Relaxed surfaces of CuMn3N4 (I4/mmm)

Miller indices refer to the conventional cell with roughly a = 4.1 Å, c = 8.5 Å. A slab's termination, or an adsorbate's site, needn't be the most stable one. Unless it was free, the lattice is the bulk crystal's, which may come from another functional.

A (001) slab (4 Cu, 12 Mn and 16 N atoms, net moment 0.1 μB), relaxed in r2SCAN with the first 16 atoms held:
32
Lattice="4.0849 0 0 0 4.0912 0 0 0 29.6636" pbc="T T F"
N 2.042 2.046 11.485
Mn 0 2.046 11.627
Mn 2.042 0 11.693
N 0 0 11.834
Mn 0 0 13.833
N 2.042 0 13.833
N 0 2.046 13.833
Cu 2.042 2.046 13.833
N 0 0 15.831
Mn 2.042 0 15.972
Mn 0 2.046 16.038
N 2.042 2.046 16.18
Cu 0 0 18.178
N 2.042 0 18.178
N 0 2.046 18.178
Mn 2.042 2.046 18.178
N 0 0 7.088
Mn 2.042 0 7.284
Mn 0 2.046 7.346
N 2.042 2.046 7.466
Cu 0 0 9.371
Mn 2.042 2.046 9.512
N 2.042 0 9.6
N 0 2.046 9.552
N 2.042 2.046 20.147
Mn 0 2.046 20.312
N 0 0 20.424
Mn 2.042 0 20.35
Mn 0 0 22.408
N 2.042 0 22.405
N 0 2.046 22.354
Cu 2.042 2.046 22.624

A (100) slab (6 Cu, 18 Mn and 24 N atoms), relaxed in r2SCAN:
48
Lattice="4.0849 0 0 0 8.6909 0 0 0 24.5081" pbc="T T F"
Cu 0.008 8.684 7.038
Mn 2.05 2.216 7.126
Mn 0.008 4.345 7.103
N 2.05 4.345 7.088
Mn 2.05 6.477 7.126
N 2.05 -0.001 7.173
N 0.008 2.292 7.169
N 0.008 6.398 7.17
Cu 2.05 4.347 9.123
Mn 2.05 8.69 9.1
N 2.05 1.99 9.206
Mn 0.008 2.128 9.161
N 0.008 4.347 9.216
Mn 0.008 6.561 9.164
N 2.05 6.699 9.208
N 0.008 8.686 9.27
Cu 0.008 0 11.249
N 2.05 0.01 11.217
Mn 2.05 2.161 11.201
N 0.008 2.346 11.201
Mn 0.008 4.341 11.185
N 2.05 4.334 11.177
N 0.008 6.34 11.204
Mn 2.05 6.522 11.203
N 0.008 4.331 13.238
Cu 2.05 4.341 13.205
N 0.008 0.007 13.278
Mn 2.05 0.001 13.27
N 2.05 1.995 13.254
Mn 0.008 2.179 13.254
Mn 0.008 6.509 13.252
N 2.05 6.693 13.251
N 0.008 2.35 15.249
N 2.05 4.344 15.184
N 0.008 6.331 15.246
N 2.05 8.685 15.239
Mn 2.05 2.212 15.294
Mn 2.05 6.469 15.29
Cu 0.008 8.684 15.332
Mn 0.008 4.341 15.355
N 2.05 2.048 17.287
Mn 0.008 2.124 17.33
N 0.008 4.342 17.281
Mn 0.008 6.554 17.328
N 2.05 6.632 17.285
Cu 2.05 4.348 17.417
N 0.008 8.685 17.368
Mn 2.05 8.686 17.352

A (101) slab (6 Cu, 18 Mn and 24 N atoms), relaxed in r2SCAN with the first 16 atoms held:
48
Lattice="4.0849 0 0 0 9.6057 0 0 0 24.4453" pbc="T T F"
Mn 2.042 0.253 10.842
Mn 0 5.056 10.842
N 0 0.381 10.902
N 2.042 5.184 10.902
Mn 0 2.189 11.753
N 2.042 2.189 11.753
N 0 6.992 11.753
Mn 2.042 6.992 11.753
N 0 3.997 12.604
N 2.042 8.8 12.604
Mn 2.042 4.125 12.664
Mn 0 8.928 12.664
N 0 1.318 13.604
Cu 2.042 1.318 13.604
Cu 0 6.121 13.604
N 2.042 6.121 13.604
N 0 2.126 7.259
Mn 2.042 2.189 7.337
N 2.042 6.929 7.259
Mn 0 6.991 7.337
Mn 0 3.883 8.066
N 2.042 3.977 8.096
Mn 2.042 8.685 8.066
N 0 8.78 8.096
N 2.042 0.914 8.885
Mn 0 1.052 8.909
N 0 5.717 8.885
Mn 2.042 5.855 8.909
Cu 2.042 3.097 9.935
Cu 0 7.899 9.935
N 0 3.062 9.984
N 2.042 7.865 9.984
Mn 0 3.218 14.504
N 2.042 3.417 14.523
Mn 2.042 8.021 14.504
N 0 8.22 14.523
N 2.042 0.42 15.426
N 0 5.223 15.426
Mn 0 0.366 15.59
Mn 2.042 5.169 15.59
N 0 2.231 16.222
N 2.042 7.034 16.222
Mn 2.042 2.35 16.312
Mn 0 7.153 16.312
Cu 0 4.081 17.22
N 2.042 4.094 17.156
N 0 8.897 17.156
Cu 2.042 8.884 17.22

A (105) slab (14 Cu, 42 Mn and 56 N atoms), relaxed in r2SCAN with the first 40 atoms held:
112
Lattice="4.0849 0 0 0 22.2258 0 0 0 25.0481" pbc="T T F"
N 0 9.047 10.709
Mn 2.042 9.047 10.709
Mn 0 20.16 10.709
N 2.042 20.16 10.709
N 0 2.481 10.948
N 2.042 13.594 10.948
Mn 2.042 2.536 11.079
Mn 0 13.649 11.079
Cu 0 7.164 11.509
N 2.042 7.164 11.509
N 0 18.277 11.509
Cu 2.042 18.277 11.509
Mn 0 0.679 11.939
Mn 2.042 11.792 11.939
N 2.042 0.734 12.069
N 0 11.847 12.069
N 0 5.281 12.309
Mn 2.042 5.281 12.309
Mn 0 16.394 12.309
N 2.042 16.394 12.309
N 2.042 9.828 12.548
N 0 20.941 12.548
Mn 0 9.883 12.678
Mn 2.042 20.996 12.678
Cu 0 3.398 13.109
N 2.042 3.398 13.109
N 0 14.511 13.109
Cu 2.042 14.511 13.109
Mn 2.042 8.026 13.539
Mn 0 19.139 13.539
N 0 8.082 13.669
N 2.042 19.195 13.669
N 0 1.516 13.909
Mn 2.042 1.516 13.909
Mn 0 12.629 13.909
N 2.042 12.629 13.909
N 2.042 6.063 14.148
N 0 17.175 14.148
Mn 0 6.118 14.278
Mn 2.042 17.231 14.278
N 0 0.761 7.305
N 2.042 11.874 7.305
Mn 2.042 0.693 7.355
Mn 0 11.806 7.355
N 2.042 5.442 7.613
N 0 16.555 7.613
Mn 0 5.301 7.683
N 0 9.909 7.703
Mn 2.042 16.413 7.683
N 2.042 21.022 7.703
Mn 2.042 10.018 7.891
Mn 0 21.131 7.891
Cu 2.042 3.581 8.21
Cu 0 14.694 8.21
N 0 3.597 8.485
N 2.042 14.71 8.485
Mn 0 8.28 8.782
Mn 2.042 19.393 8.782
N 2.042 8.253 8.85
N 0 19.366 8.85
Mn 0 1.675 9.038
N 2.042 1.748 9.043
Mn 2.042 12.788 9.038
N 0 12.86 9.043
N 0 6.298 9.321
N 2.042 17.411 9.321
Mn 2.042 6.306 9.405
Mn 0 17.419 9.405
Cu 0 10.92 9.888
Cu 2.042 22.033 9.888
N 2.042 10.953 10.035
N 0 22.066 10.035
Mn 0 4.425 10.387
Mn 2.042 15.538 10.387
N 2.042 4.524 10.479
N 0 15.636 10.479
N 0 10.701 14.601
N 2.042 21.814 14.601
Cu 2.042 10.771 14.742
Cu 0 21.884 14.742
Mn 2.042 4.247 15.093
Mn 0 15.36 15.093
N 0 4.266 15.174
N 2.042 15.379 15.174
N 2.042 8.799 15.545
N 0 19.912 15.545
Mn 0 8.823 15.566
Mn 2.042 19.936 15.566
N 2.042 2.289 15.771
N 0 13.402 15.771
Mn 0 2.349 16.067
N 0 6.902 16.129
Mn 2.042 13.462 16.067
N 2.042 18.015 16.129
Cu 2.042 6.982 16.391
Cu 0 18.095 16.391
Mn 2.042 0.46 16.672
Mn 0 11.573 16.672
N 0 0.535 16.8
N 2.042 11.648 16.8
N 2.042 5.125 16.916
N 0 16.238 16.916
Mn 0 5.039 16.965
Mn 2.042 16.152 16.965
N 0 9.739 17.307
Mn 2.042 9.79 17.255
Mn 0 20.903 17.255
N 2.042 20.852 17.307
N 0 3.311 17.736
N 2.042 14.424 17.736
Cu 2.042 3.365 17.897
Cu 0 14.478 17.897
